Relaxed surfaces of Pt2Te3 (R-3m)

Miller indices refer to the conventional cell with roughly a = 4.0 Å, c = 50.9 Å. A slab's termination, or an adsorbate's site, needn't be the most stable one. Unless it was free, the lattice is the bulk crystal's, which may come from another functional.

A (0001) slab with CO added as an adsorbate (1 C, 1 O, 12 Pt and 18 Te atoms), relaxed in RPBE with the first 21 atoms held:
32
Lattice="0 6.9522 0 -6.0208 3.4761 0 0 0 28.9746" pbc="T T F"
Te 0 0 5.323
Te -2.007 3.476 5.323
Te -4.014 6.952 5.323
Pt -4.014 2.317 6.742
Pt 0 2.317 6.742
Pt -2.007 5.793 6.742
Te -2.007 1.159 8.148
Te -4.014 4.635 8.148
Te 0 4.635 8.148
Te 0 0 11.23
Te -2.007 3.476 11.23
Te -4.014 6.952 11.23
Pt -4.014 2.317 12.482
Pt 0 2.317 12.482
Pt -2.007 5.793 12.482
Pt -2.007 1.159 13.992
Pt -4.014 4.635 13.992
Pt 0 4.635 13.992
Te 0 0 15.244
Te -2.007 3.476 15.244
Te -4.014 6.952 15.244
Te -4.013 2.317 18.349
Te -6.02 5.793 18.349
Te -2.006 5.793 18.349
Pt -2.006 1.158 19.754
Pt -4.013 4.635 19.754
Pt -6.02 8.11 19.754
Te -6.02 3.476 21.173
Te -2.006 3.476 21.173
Te -4.013 6.952 21.173
C -1.115 5.371 25.734
O -2.145 5.859 25.768

A (0001) slab with H added as an adsorbate (1 H, 12 Pt and 18 Te atoms), relaxed in r2SCAN+rVV10 with the first 21 atoms held:
31
Lattice="0 6.9487 0 -6.0178 3.4744 0 0 0 28.8854" pbc="T T F"
Te 0 0 5.816
Te -2.006 3.474 5.816
Te -4.012 6.949 5.816
Pt -4.012 2.316 7.201
Pt 0 2.316 7.201
Pt -2.006 5.791 7.201
Te -2.006 1.158 8.569
Te -4.012 4.632 8.569
Te 0 4.632 8.569
Te 0 0 11.256
Te -2.006 3.474 11.256
Te -4.012 6.949 11.256
Pt -4.012 2.316 12.467
Pt 0 2.316 12.467
Pt -2.006 5.791 12.467
Pt -2.006 1.158 13.919
Pt -4.012 4.632 13.919
Pt 0 4.632 13.919
Te 0 0 15.129
Te -2.006 3.474 15.129
Te -4.012 6.949 15.129
Te -1.907 5.848 17.657
Te -4.015 2.353 17.84
Te -5.988 5.769 17.84
Pt -3.902 4.696 19.136
Pt -0.024 4.622 19.161
Pt -2.027 8.091 19.161
H -4.966 4.081 20.282
Te -1.996 3.465 20.543
Te -4.015 6.962 20.543
Te -0.526 6.645 20.843

A (0001) slab with H added as an adsorbate (1 H, 12 Pt and 18 Te atoms), relaxed in r2SCAN+rVV10 with the first 21 atoms held:
31
Lattice="0 6.9487 0 -6.0178 3.4744 0 0 0 28.8854" pbc="T T F"
Te 0 0 5.816
Te -2.006 3.474 5.816
Te -4.012 6.949 5.816
Pt -4.012 2.316 7.201
Pt 0 2.316 7.201
Pt -2.006 5.791 7.201
Te -2.006 1.158 8.569
Te -4.012 4.632 8.569
Te 0 4.632 8.569
Te 0 0 11.256
Te -2.006 3.474 11.256
Te -4.012 6.949 11.256
Pt -4.012 2.316 12.467
Pt 0 2.316 12.467
Pt -2.006 5.791 12.467
Pt -2.006 1.158 13.919
Pt -4.012 4.632 13.919
Pt 0 4.632 13.919
Te 0 0 15.129
Te -2.006 3.474 15.129
Te -4.012 6.949 15.129
Te -1.83 5.892 17.667
Te -3.946 2.377 17.824
Te -5.933 5.817 17.824
Pt -3.875 4.712 19.089
Pt -1.96 1.171 19.169
Pt -5.983 8.14 19.169
Te -1.986 3.502 20.515
Te -3.978 6.953 20.515
Te -0.181 6.844 20.74
H -1.407 6.136 21.71

A (0001) slab (12 Pt and 18 Te atoms), relaxed in r2SCAN+rVV10 with the first 21 atoms held:
30
Lattice="0 6.9487 0 -6.0178 3.4744 0 0 0 28.8854" pbc="T T F"
Te 0 0 5.816
Te -2.006 3.474 5.816
Te -4.012 6.949 5.816
Pt -4.012 2.316 7.201
Pt 0 2.316 7.201
Pt -2.006 5.791 7.201
Te -2.006 1.158 8.569
Te -4.012 4.632 8.569
Te 0 4.632 8.569
Te 0 0 11.256
Te -2.006 3.474 11.256
Te -4.012 6.949 11.256
Pt -4.012 2.316 12.467
Pt 0 2.316 12.467
Pt -2.006 5.791 12.467
Pt -2.006 1.158 13.919
Pt -4.012 4.632 13.919
Pt 0 4.632 13.919
Te 0 0 15.129
Te -2.006 3.474 15.129
Te -4.012 6.949 15.129
Te -0.006 2.313 17.814
Te -2.012 5.787 17.814
Te -4.018 9.261 17.814
Pt -4.018 4.629 19.181
Pt -0.006 4.629 19.182
Pt -2.012 8.103 19.182
Te -2.012 3.471 20.567
Te -4.018 6.945 20.567
Te -0.006 6.945 20.567

A (0001) slab with S added as an adsorbate (12 Pt, 1 S and 18 Te atoms), relaxed in r2SCAN+rVV10 with the first 21 atoms held:
31
Lattice="0 6.9487 0 -6.0178 3.4744 0 0 0 28.8854" pbc="T T F"
Te 0 0 5.816
Te -2.006 3.474 5.816
Te -4.012 6.949 5.816
Pt -4.012 2.316 7.201
Pt 0 2.316 7.201
Pt -2.006 5.791 7.201
Te -2.006 1.158 8.569
Te -4.012 4.632 8.569
Te 0 4.632 8.569
Te 0 0 11.256
Te -2.006 3.474 11.256
Te -4.012 6.949 11.256
Pt -4.012 2.316 12.467
Pt 0 2.316 12.467
Pt -2.006 5.791 12.467
Pt -2.006 1.158 13.919
Pt -4.012 4.632 13.919
Pt 0 4.632 13.919
Te 0 0 15.129
Te -2.006 3.474 15.129
Te -4.012 6.949 15.129
Te -4.023 2.323 17.805
Te 0 2.303 17.805
Te -1.995 5.797 17.805
Pt -2.027 1.17 19.195
Pt -3.991 4.645 19.195
Pt 0 4.608 19.195
Te 0 0 20.485
Te -2.006 3.474 20.588
Te -4.012 6.949 20.588
S 0 0 22.735

A (0001) slab with S added as an adsorbate (12 Pt, 1 S and 18 Te atoms), relaxed in r2SCAN+rVV10 with the first 21 atoms held:
31
Lattice="0 6.9487 0 -6.0178 3.4744 0 0 0 28.8854" pbc="T T F"
Te 0 0 5.816
Te -2.006 3.474 5.816
Te -4.012 6.949 5.816
Pt -4.012 2.316 7.201
Pt 0 2.316 7.201
Pt -2.006 5.791 7.201
Te -2.006 1.158 8.569
Te -4.012 4.632 8.569
Te 0 4.632 8.569
Te 0 0 11.256
Te -2.006 3.474 11.256
Te -4.012 6.949 11.256
Pt -4.012 2.316 12.467
Pt 0 2.316 12.467
Pt -2.006 5.791 12.467
Pt -2.006 1.158 13.919
Pt -4.012 4.632 13.919
Pt 0 4.632 13.919
Te 0 0 15.129
Te -2.006 3.474 15.129
Te -4.012 6.949 15.129
Te -1.808 5.677 17.612
Te -3.855 2.28 17.86
Te -5.908 5.672 17.86
Pt -5.915 8.048 19.122
Pt -3.831 4.629 19.156
Pt -1.912 7.952 19.156
Te -3.93 6.902 20.537
Te -1.894 3.604 20.653
Te -0.057 6.787 20.653
S -1.437 5.462 22.277

A (0001) slab (12 Pt and 18 Te atoms), relaxed in HSE06+D4 with the first 21 atoms held:
30
Lattice="0 6.9487 0 -6.0178 3.4744 0 0 0 28.8854" pbc="T T F"
Te 0 0 5.816
Te -2.006 3.474 5.816
Te -4.012 6.949 5.816
Pt -4.012 2.316 7.201
Pt 0 2.316 7.201
Pt -2.006 5.791 7.201
Te -2.006 1.158 8.569
Te -4.012 4.632 8.569
Te 0 4.632 8.569
Te 0 0 11.256
Te -2.006 3.474 11.256
Te -4.012 6.949 11.256
Pt -4.012 2.316 12.467
Pt 0 2.316 12.467
Pt -2.006 5.791 12.467
Pt -2.006 1.158 13.919
Pt -4.012 4.632 13.919
Pt 0 4.632 13.919
Te 0 0 15.129
Te -2.006 3.474 15.129
Te -4.012 6.949 15.129
Te -4.012 2.316 17.574
Te 0 2.316 17.574
Te -2.006 5.791 17.574
Pt -2.006 1.158 18.913
Pt -4.012 4.632 18.913
Pt 0 4.632 18.913
Te 0 0 20.264
Te -2.006 3.474 20.264
Te -4.012 6.949 20.264

A (0001) slab with H added as an adsorbate (1 H, 12 Pt and 18 Te atoms), relaxed in HSE06+D4 with the first 21 atoms held:
31
Lattice="0 6.9487 0 -6.0178 3.4744 0 0 0 28.8854" pbc="T T F"
Te 0 0 5.816
Te -2.006 3.474 5.816
Te -4.012 6.949 5.816
Pt -4.012 2.316 7.201
Pt 0 2.316 7.201
Pt -2.006 5.791 7.201
Te -2.006 1.158 8.569
Te -4.012 4.632 8.569
Te 0 4.632 8.569
Te 0 0 11.256
Te -2.006 3.474 11.256
Te -4.012 6.949 11.256
Pt -4.012 2.316 12.467
Pt 0 2.316 12.467
Pt -2.006 5.791 12.467
Pt -2.006 1.158 13.919
Pt -4.012 4.632 13.919
Pt 0 4.632 13.919
Te 0 0 15.129
Te -2.006 3.474 15.129
Te -4.012 6.949 15.129
Te -1.942 5.828 17.471
Te -4.055 2.342 17.66
Te -6.017 5.74 17.66
Pt -0.059 4.591 18.944
Pt -3.944 4.672 18.931
Pt -2.072 8.076 18.944
H -5.014 4.054 20.044
Te -2.032 3.45 20.292
Te -4.046 6.939 20.292
Te -0.613 6.595 20.609

A (0001) slab with H added as an adsorbate (1 H, 12 Pt and 18 Te atoms), relaxed in HSE06+D4 with the first 21 atoms held:
31
Lattice="0 6.9487 0 -6.0178 3.4744 0 0 0 28.8854" pbc="T T F"
Te 0 0 5.816
Te -2.006 3.474 5.816
Te -4.012 6.949 5.816
Pt -4.012 2.316 7.201
Pt 0 2.316 7.201
Pt -2.006 5.791 7.201
Te -2.006 1.158 8.569
Te -4.012 4.632 8.569
Te 0 4.632 8.569
Te 0 0 11.256
Te -2.006 3.474 11.256
Te -4.012 6.949 11.256
Pt -4.012 2.316 12.467
Pt 0 2.316 12.467
Pt -2.006 5.791 12.467
Pt -2.006 1.158 13.919
Pt -4.012 4.632 13.919
Pt 0 4.632 13.919
Te 0 0 15.129
Te -2.006 3.474 15.129
Te -4.012 6.949 15.129
Te -1.855 5.878 17.461
Te -3.987 2.36 17.621
Te -5.967 5.791 17.621
Pt -0.002 4.635 18.933
Pt -3.919 4.686 18.853
Pt -2.005 8.104 18.933
Te -2.028 3.483 20.242
Te -4.016 6.925 20.242
Te -0.248 6.806 20.475
H -1.473 6.098 21.438

A (0001) slab with S added as an adsorbate (12 Pt, 1 S and 18 Te atoms), relaxed in HSE06+D4 with the first 21 atoms held:
31
Lattice="0 6.9487 0 -6.0178 3.4744 0 0 0 28.8854" pbc="T T F"
Te 0 0 5.816
Te -2.006 3.474 5.816
Te -4.012 6.949 5.816
Pt -4.012 2.316 7.201
Pt 0 2.316 7.201
Pt -2.006 5.791 7.201
Te -2.006 1.158 8.569
Te -4.012 4.632 8.569
Te 0 4.632 8.569
Te 0 0 11.256
Te -2.006 3.474 11.256
Te -4.012 6.949 11.256
Pt -4.012 2.316 12.467
Pt 0 2.316 12.467
Pt -2.006 5.791 12.467
Pt -2.006 1.158 13.919
Pt -4.012 4.632 13.919
Pt 0 4.632 13.919
Te 0 0 15.129
Te -2.006 3.474 15.129
Te -4.012 6.949 15.129
Te -4.023 2.322 17.576
Te 0 2.304 17.576
Te -1.995 5.797 17.576
Pt -2.028 1.171 18.932
Pt -3.989 4.645 18.932
Pt 0 4.607 18.932
Te 0 0 20.193
Te -2.006 3.474 20.293
Te -4.012 6.949 20.293
S 0 0 22.43

A (0001) slab with H added as an adsorbate (1 H, 12 Pt and 18 Te atoms), relaxed in RPBE with the first 21 atoms held:
31
Lattice="0 6.9522 0 -6.0208 3.4761 0 0 0 28.9746" pbc="T T F"
Te 0 0 5.323
Te -2.007 3.476 5.323
Te -4.014 6.952 5.323
Pt -4.014 2.317 6.742
Pt 0 2.317 6.742
Pt -2.007 5.793 6.742
Te -2.007 1.159 8.148
Te -4.014 4.635 8.148
Te 0 4.635 8.148
Te 0 0 11.23
Te -2.007 3.476 11.23
Te -4.014 6.952 11.23
Pt -4.014 2.317 12.482
Pt 0 2.317 12.482
Pt -2.007 5.793 12.482
Pt -2.007 1.159 13.992
Pt -4.014 4.635 13.992
Pt 0 4.635 13.992
Te 0 0 15.244
Te -2.007 3.476 15.244
Te -4.014 6.952 15.244
Te -1.911 5.849 18.171
Te -4.02 2.356 18.371
Te -5.99 5.769 18.371
Pt -0.028 4.622 19.725
Pt -3.905 4.698 19.706
Pt -2.032 8.093 19.725
H -4.96 4.089 20.875
Te -1.996 3.469 21.148
Te -4.015 6.965 21.148
Te -0.551 6.634 21.456

A (0001) slab with H added as an adsorbate (1 H, 12 Pt and 18 Te atoms), relaxed in RPBE with the first 21 atoms held:
31
Lattice="0 6.9522 0 -6.0208 3.4761 0 0 0 28.9746" pbc="T T F"
Te 0 0 5.323
Te -2.007 3.476 5.323
Te -4.014 6.952 5.323
Pt -4.014 2.317 6.742
Pt 0 2.317 6.742
Pt -2.007 5.793 6.742
Te -2.007 1.159 8.148
Te -4.014 4.635 8.148
Te 0 4.635 8.148
Te 0 0 11.23
Te -2.007 3.476 11.23
Te -4.014 6.952 11.23
Pt -4.014 2.317 12.482
Pt 0 2.317 12.482
Pt -2.007 5.793 12.482
Pt -2.007 1.159 13.992
Pt -4.014 4.635 13.992
Pt 0 4.635 13.992
Te 0 0 15.244
Te -2.007 3.476 15.244
Te -4.014 6.952 15.244
Te -1.817 5.903 18.224
Te -3.947 2.372 18.381
Te -5.941 5.824 18.381
Pt -3.872 4.717 19.651
Pt -1.963 1.169 19.775
Pt -5.989 8.144 19.775
Te -2.005 3.506 21.14
Te -3.987 6.939 21.14
Te -0.196 6.839 21.409
H -1.445 6.118 22.373

A (0001) slab (12 Pt and 18 Te atoms), relaxed in RPBE with the first 21 atoms held:
30
Lattice="0 6.9522 0 -6.0208 3.4761 0 0 0 28.9746" pbc="T T F"
Te 0 0 5.323
Te -2.007 3.476 5.323
Te -4.014 6.952 5.323
Pt -4.014 2.317 6.742
Pt 0 2.317 6.742
Pt -2.007 5.793 6.742
Te -2.007 1.159 8.148
Te -4.014 4.635 8.148
Te 0 4.635 8.148
Te 0 0 11.23
Te -2.007 3.476 11.23
Te -4.014 6.952 11.23
Pt -4.014 2.317 12.482
Pt 0 2.317 12.482
Pt -2.007 5.793 12.482
Pt -2.007 1.159 13.992
Pt -4.014 4.635 13.992
Pt 0 4.635 13.992
Te 0 0 15.244
Te -2.007 3.476 15.244
Te -4.014 6.952 15.244
Te -0.007 2.312 18.342
Te -2.016 5.788 18.341
Te -4.022 9.266 18.342
Pt -4.018 4.632 19.745
Pt -0.007 4.631 19.745
Pt -2.013 8.107 19.745
Te -2.011 3.473 21.163
Te -4.018 6.95 21.163
Te -0.001 6.951 21.163

A (0001) slab (4 Pt and 6 Te atoms), relaxed in r2SCAN:
10
Lattice="4.0138 0 0 -2.0069 3.4761 0 0 0 28.9148" pbc="T T F"
Te 0 0 6.923
Pt 0 2.317 8.312
Te 2.007 1.159 9.685
Te 0 0 12.509
Pt 0 2.317 13.723
Pt 2.007 1.159 15.192
Te 0 0 16.406
Te 0 2.317 19.23
Pt 2.007 1.159 20.603
Te 0 0 21.991

A (0001) slab with H added as an adsorbate (1 H, 12 Pt and 18 Te atoms), relaxed in r2SCAN with the first 15 atoms held:
31
Lattice="0 6.9522 0 -6.0208 3.4761 0 0 0 28.9148" pbc="T T F"
Te 0 0 5.673
Te -2.007 3.476 5.673
Te -4.014 6.952 5.673
Pt -4.014 2.317 7.062
Pt 0 2.317 7.062
Pt -2.007 5.793 7.062
Te -2.007 1.159 8.435
Te -4.014 4.635 8.435
Te 0 4.635 8.435
Te 0 0 11.259
Te -2.007 3.476 11.259
Te -4.014 6.952 11.259
Pt -4.014 2.317 12.473
Pt 0 2.317 12.473
Pt -2.007 5.793 12.473
Pt -4.017 4.633 13.946
Pt -0.002 4.627 13.945
Pt -2.014 8.113 13.945
Te -2.017 3.481 15.162
Te -4.015 6.941 15.162
Te -0.018 6.942 15.168
Te -1.906 5.852 17.838
Te -4.016 2.357 18.029
Te -5.988 5.772 18.029
Pt -3.903 4.699 19.328
Pt -0.024 4.624 19.351
Pt -2.028 8.096 19.351
H -4.964 4.086 20.467
Te -1.996 3.47 20.737
Te -4.014 6.965 20.737
Te -0.533 6.644 21.04

A (0001) slab with H added as an adsorbate (1 H, 12 Pt and 18 Te atoms), relaxed in r2SCAN with the first 15 atoms held:
31
Lattice="0 6.9522 0 -6.0208 3.4761 0 0 0 28.9148" pbc="T T F"
Te 0 0 5.673
Te -2.007 3.476 5.673
Te -4.014 6.952 5.673
Pt -4.014 2.317 7.062
Pt 0 2.317 7.062
Pt -2.007 5.793 7.062
Te -2.007 1.159 8.435
Te -4.014 4.635 8.435
Te 0 4.635 8.435
Te 0 0 11.259
Te -2.007 3.476 11.259
Te -4.014 6.952 11.259
Pt -4.014 2.317 12.473
Pt 0 2.317 12.473
Pt -2.007 5.793 12.473
Pt -2.01 1.162 13.945
Pt -6.02 8.106 13.945
Pt -4.014 4.634 13.951
Te -2.013 3.477 15.153
Te -4.016 6.947 15.153
Te -0.019 6.941 15.177
Te -1.829 5.896 17.849
Te -3.949 2.375 18.006
Te -5.938 5.821 18.006
Pt -3.878 4.713 19.263
Pt -1.963 1.171 19.36
Pt -5.988 8.143 19.36
Te -1.996 3.503 20.703
Te -3.984 6.948 20.703
Te -0.191 6.842 20.947
H -1.42 6.132 21.902

A (0001) slab (12 Pt and 18 Te atoms), relaxed in r2SCAN with the first 15 atoms held:
30
Lattice="0 6.9522 0 -6.0208 3.4761 0 0 0 28.9148" pbc="T T F"
Te 0 0 5.673
Te -2.007 3.476 5.673
Te -4.014 6.952 5.673
Pt -4.014 2.317 7.062
Pt 0 2.317 7.062
Pt -2.007 5.793 7.062
Te -2.007 1.159 8.435
Te -4.014 4.635 8.435
Te 0 4.635 8.435
Te 0 0 11.259
Te -2.007 3.476 11.259
Te -4.014 6.952 11.259
Pt -4.014 2.317 12.473
Pt 0 2.317 12.473
Pt -2.007 5.793 12.473
Pt -2.005 1.16 13.947
Pt -4.012 4.636 13.947
Pt -6.019 8.112 13.947
Te -6.019 3.477 15.16
Te -2.005 3.477 15.16
Te -4.012 6.953 15.16
Te -0.001 2.317 17.992
Te -2.009 5.792 17.992
Te -4.015 9.269 17.992
Pt -4.015 4.634 19.364
Pt -0.002 4.634 19.364
Pt -2.009 8.11 19.364
Te -2.008 3.475 20.753
Te -4.016 6.952 20.753
Te -0.001 6.951 20.752

A (0001) slab with S added as an adsorbate (12 Pt, 1 S and 18 Te atoms), relaxed in r2SCAN with the first 15 atoms held:
31
Lattice="0 6.9522 0 -6.0208 3.4761 0 0 0 28.9148" pbc="T T F"
Te 0 0 5.673
Te -2.007 3.476 5.673
Te -4.014 6.952 5.673
Pt -4.014 2.317 7.062
Pt 0 2.317 7.062
Pt -2.007 5.793 7.062
Te -2.007 1.159 8.435
Te -4.014 4.635 8.435
Te 0 4.635 8.435
Te 0 0 11.259
Te -2.007 3.476 11.259
Te -4.014 6.952 11.259
Pt -4.014 2.317 12.473
Pt 0 2.317 12.473
Pt -2.007 5.793 12.473
Pt -2.007 1.159 13.949
Pt -4.014 4.635 13.949
Pt 0 4.635 13.949
Te 0 0 15.165
Te -2.007 3.476 15.159
Te -4.014 6.952 15.159
Te -4.026 2.324 17.999
Te 0 2.304 17.999
Te -1.995 5.8 17.999
Pt -2.028 1.171 19.393
Pt -3.993 4.647 19.393
Pt 0 4.61 19.393
Te 0 0 20.691
Te -2.007 3.476 20.787
Te -4.014 6.952 20.787
S 0 0 22.943

A (0001) slab with S added as an adsorbate (12 Pt, 1 S and 18 Te atoms), relaxed in r2SCAN with the first 15 atoms held:
31
Lattice="0 6.9522 0 -6.0208 3.4761 0 0 0 28.9148" pbc="T T F"
Te 0 0 5.673
Te -2.007 3.476 5.673
Te -4.014 6.952 5.673
Pt -4.014 2.317 7.062
Pt 0 2.317 7.062
Pt -2.007 5.793 7.062
Te -2.007 1.159 8.435
Te -4.014 4.635 8.435
Te 0 4.635 8.435
Te 0 0 11.259
Te -2.007 3.476 11.259
Te -4.014 6.952 11.259
Pt -4.014 2.317 12.473
Pt 0 2.317 12.473
Pt -2.007 5.793 12.473
Pt -2.001 1.155 13.937
Pt -4.019 4.642 13.947
Pt -0.009 4.636 13.947
Te -0.003 0.002 15.154
Te -2.036 3.469 15.17
Te -4.022 6.981 15.17
Te -3.834 2.214 17.78
Te -1.917 5.682 18.043
Te -5.879 5.771 18.043
Pt -1.925 1.112 19.306
Pt -3.942 4.484 19.341
Pt -5.854 8.124 19.341
Te -5.961 3.442 20.721
Te -2.094 3.318 20.848
Te -3.92 7.107 20.848
S -3.477 2.008 22.481

A (0001) slab with O added as an adsorbate (1 O, 12 Pt and 18 Te atoms), relaxed in r2SCAN with the first 15 atoms held:
31
Lattice="0 6.9522 0 -6.0208 3.4761 0 0 0 28.9148" pbc="T T F"
Te 0 0 5.673
Te -2.007 3.476 5.673
Te -4.014 6.952 5.673
Pt -4.014 2.317 7.062
Pt 0 2.317 7.062
Pt -2.007 5.793 7.062
Te -2.007 1.159 8.435
Te -4.014 4.635 8.435
Te 0 4.635 8.435
Te 0 0 11.259
Te -2.007 3.476 11.259
Te -4.014 6.952 11.259
Pt -4.014 2.317 12.473
Pt 0 2.317 12.473
Pt -2.007 5.793 12.473
Pt -2.007 1.159 13.95
Pt -4.014 4.635 13.95
Pt 0 4.635 13.95
Te 0 0 15.163
Te -2.007 3.476 15.161
Te -4.014 6.952 15.161
Te -4.024 2.323 17.996
Te 0 2.305 17.996
Te -1.997 5.799 17.996
Pt -2.03 1.172 19.397
Pt -3.991 4.648 19.397
Pt 0 4.609 19.397
Te 0 0 20.654
Te -2.007 3.476 20.793
Te -4.014 6.952 20.793
O 0 0 22.468

A (0001) slab with O added as an adsorbate (1 O, 12 Pt and 18 Te atoms), relaxed in r2SCAN with the first 15 atoms held:
31
Lattice="0 6.9522 0 -6.0208 3.4761 0 0 0 28.9148" pbc="T T F"
Te 0 0 5.673
Te -2.007 3.476 5.673
Te -4.014 6.952 5.673
Pt -4.014 2.317 7.062
Pt 0 2.317 7.062
Pt -2.007 5.793 7.062
Te -2.007 1.159 8.435
Te -4.014 4.635 8.435
Te 0 4.635 8.435
Te 0 0 11.259
Te -2.007 3.476 11.259
Te -4.014 6.952 11.259
Pt -4.014 2.317 12.473
Pt 0 2.317 12.473
Pt -2.007 5.793 12.473
Pt -2.003 1.156 13.937
Pt -4.019 4.64 13.944
Pt -0.007 4.636 13.944
Te -0.006 0.003 15.152
Te -2.034 3.473 15.167
Te -4.025 6.977 15.167
Te -3.798 2.193 17.746
Te -1.89 5.636 18.016
Te -5.826 5.771 18.016
Pt -1.886 1.089 19.244
Pt -3.91 4.463 19.316
Pt -5.82 8.107 19.316
Te -5.947 3.433 20.689
Te -2.171 3.216 20.845
Te -3.871 7.224 20.845
O -3.472 2.005 21.847

A (0001) slab with O added as an adsorbate (1 O, 12 Pt and 18 Te atoms), relaxed in r2SCAN with the first 15 atoms held:
31
Lattice="0 6.9522 0 -6.0208 3.4761 0 0 0 28.9148" pbc="T T F"
Te 0 0 5.673
Te -2.007 3.476 5.673
Te -4.014 6.952 5.673
Pt -4.014 2.317 7.062
Pt 0 2.317 7.062
Pt -2.007 5.793 7.062
Te -2.007 1.159 8.435
Te -4.014 4.635 8.435
Te 0 4.635 8.435
Te 0 0 11.259
Te -2.007 3.476 11.259
Te -4.014 6.952 11.259
Pt -4.014 2.317 12.473
Pt 0 2.317 12.473
Pt -2.007 5.793 12.473
Pt -2.002 1.158 13.941
Pt -4.014 4.638 13.948
Pt -0.005 4.634 13.941
Te 0 0.002 15.15
Te -2.007 3.478 15.15
Te -4.014 6.979 15.181
Te -4.014 8.982 17.862
Te -5.984 5.612 18.001
Te -2.044 5.612 18.001
Pt -4.014 4.348 19.274
Pt -6.001 7.935 19.323
Pt -2.027 7.935 19.323
Te -2.037 3.299 20.708
Te -5.991 10.252 20.708
Te -4.014 7.228 20.978
O -4.014 8.842 21.941

A (0001) slab with O added as an adsorbate (1 O, 12 Pt and 18 Te atoms), relaxed in RPBE with the first 21 atoms held:
31
Lattice="0 6.9522 0 -6.0208 3.4761 0 0 0 28.9746" pbc="T T F"
Te 0 0 5.323
Te -2.007 3.476 5.323
Te -4.014 6.952 5.323
Pt -4.014 2.317 6.742
Pt 0 2.317 6.742
Pt -2.007 5.793 6.742
Te -2.007 1.159 8.148
Te -4.014 4.635 8.148
Te 0 4.635 8.148
Te 0 0 11.23
Te -2.007 3.476 11.23
Te -4.014 6.952 11.23
Pt -4.014 2.317 12.482
Pt 0 2.317 12.482
Pt -2.007 5.793 12.482
Pt -2.007 1.159 13.992
Pt -4.014 4.635 13.992
Pt 0 4.635 13.992
Te 0 0 15.244
Te -2.007 3.476 15.244
Te -4.014 6.952 15.244
Te -3.966 2.313 18.37
Te -6.004 5.784 18.368
Te -1.979 5.754 18.37
Pt -4.008 4.631 19.809
Pt -5.965 8.107 19.798
Pt -1.976 8.064 19.798
Te -1.971 3.455 21.101
Te -3.983 6.939 21.225
Te -5.994 10.409 21.225
O -1.972 3.456 22.943

A (0001) slab with O added as an adsorbate (1 O, 12 Pt and 18 Te atoms), relaxed in RPBE with the first 21 atoms held:
31
Lattice="0 6.9522 0 -6.0208 3.4761 0 0 0 28.9746" pbc="T T F"
Te 0 0 5.323
Te -2.007 3.476 5.323
Te -4.014 6.952 5.323
Pt -4.014 2.317 6.742
Pt 0 2.317 6.742
Pt -2.007 5.793 6.742
Te -2.007 1.159 8.148
Te -4.014 4.635 8.148
Te 0 4.635 8.148
Te 0 0 11.23
Te -2.007 3.476 11.23
Te -4.014 6.952 11.23
Pt -4.014 2.317 12.482
Pt 0 2.317 12.482
Pt -2.007 5.793 12.482
Pt -2.007 1.159 13.992
Pt -4.014 4.635 13.992
Pt 0 4.635 13.992
Te 0 0 15.244
Te -2.007 3.476 15.244
Te -4.014 6.952 15.244
Te -3.788 2.187 18.085
Te -1.869 5.625 18.359
Te -5.806 5.758 18.359
Pt -1.871 1.08 19.622
Pt -3.887 4.447 19.694
Pt -5.795 8.095 19.694
Te -5.926 3.421 21.1
Te -2.134 3.209 21.262
Te -3.846 7.196 21.262
O -3.442 1.987 22.32

A (0001) slab with OH added as an adsorbate (1 H, 1 O, 12 Pt and 18 Te atoms), relaxed in RPBE with the first 21 atoms held:
32
Lattice="0 6.9522 0 -6.0208 3.4761 0 0 0 28.9746" pbc="T T F"
Te 0 0 5.323
Te -2.007 3.476 5.323
Te -4.014 6.952 5.323
Pt -4.014 2.317 6.742
Pt 0 2.317 6.742
Pt -2.007 5.793 6.742
Te -2.007 1.159 8.148
Te -4.014 4.635 8.148
Te 0 4.635 8.148
Te 0 0 11.23
Te -2.007 3.476 11.23
Te -4.014 6.952 11.23
Pt -4.014 2.317 12.482
Pt 0 2.317 12.482
Pt -2.007 5.793 12.482
Pt -2.007 1.159 13.992
Pt -4.014 4.635 13.992
Pt 0 4.635 13.992
Te 0 0 15.244
Te -2.007 3.476 15.244
Te -4.014 6.952 15.244
Te -3.843 2.41 18.252
Te -1.917 5.827 18.403
Te -5.962 5.857 18.389
Pt -5.898 8.177 19.711
Pt -1.963 1.202 19.784
Pt -3.953 4.651 19.762
Te -5.975 3.488 21.165
Te -3.986 6.967 21.163
Te -2.081 3.439 21.305
O -3.297 2.574 22.809
H -3.442 3.261 23.487

A (0001) slab with OH added as an adsorbate (1 H, 1 O, 12 Pt and 18 Te atoms), relaxed in RPBE with the first 21 atoms held:
32
Lattice="0 6.9522 0 -6.0208 3.4761 0 0 0 28.9746" pbc="T T F"
Te 0 0 5.323
Te -2.007 3.476 5.323
Te -4.014 6.952 5.323
Pt -4.014 2.317 6.742
Pt 0 2.317 6.742
Pt -2.007 5.793 6.742
Te -2.007 1.159 8.148
Te -4.014 4.635 8.148
Te 0 4.635 8.148
Te 0 0 11.23
Te -2.007 3.476 11.23
Te -4.014 6.952 11.23
Pt -4.014 2.317 12.482
Pt 0 2.317 12.482
Pt -2.007 5.793 12.482
Pt -2.007 1.159 13.992
Pt -4.014 4.635 13.992
Pt 0 4.635 13.992
Te 0 0 15.244
Te -2.007 3.476 15.244
Te -4.014 6.952 15.244
Te -3.943 2.276 18.221
Te -1.971 5.739 18.386
Te -5.956 5.789 18.386
Pt -1.977 1.142 19.711
Pt -3.986 4.592 19.745
Pt -5.97 8.108 19.745
Te -2.035 3.413 21.199
Te -6.008 3.469 21.151
Te -3.973 7.008 21.199
O -3.739 2.159 22.486
H -3.405 1.966 23.381

A (0001) slab with CO added as an adsorbate (1 C, 1 O, 12 Pt and 18 Te atoms), relaxed in r2SCAN with the first 15 atoms held:
32
Lattice="0 6.9522 0 -6.0208 3.4761 0 0 0 28.9148" pbc="T T F"
Te 0 0 5.673
Te -2.007 3.476 5.673
Te -4.014 6.952 5.673
Pt -4.014 2.317 7.062
Pt 0 2.317 7.062
Pt -2.007 5.793 7.062
Te -2.007 1.159 8.435
Te -4.014 4.635 8.435
Te 0 4.635 8.435
Te 0 0 11.259
Te -2.007 3.476 11.259
Te -4.014 6.952 11.259
Pt -4.014 2.317 12.473
Pt 0 2.317 12.473
Pt -2.007 5.793 12.473
Pt -2.007 1.159 13.948
Pt -4.014 4.635 13.948
Pt 0 4.635 13.948
Te 0 0 15.16
Te -2.007 3.477 15.16
Te -4.013 6.952 15.16
Te -4.009 2.323 17.991
Te -6.015 5.8 17.991
Te -2.001 5.798 17.991
Pt -2.002 1.165 19.362
Pt -4.008 4.64 19.363
Pt -6.015 8.116 19.365
Te -6.016 3.483 20.751
Te -2.002 3.481 20.753
Te -4.007 6.957 20.752
C -4.957 8.809 24.217
O -4.057 2.436 24.568
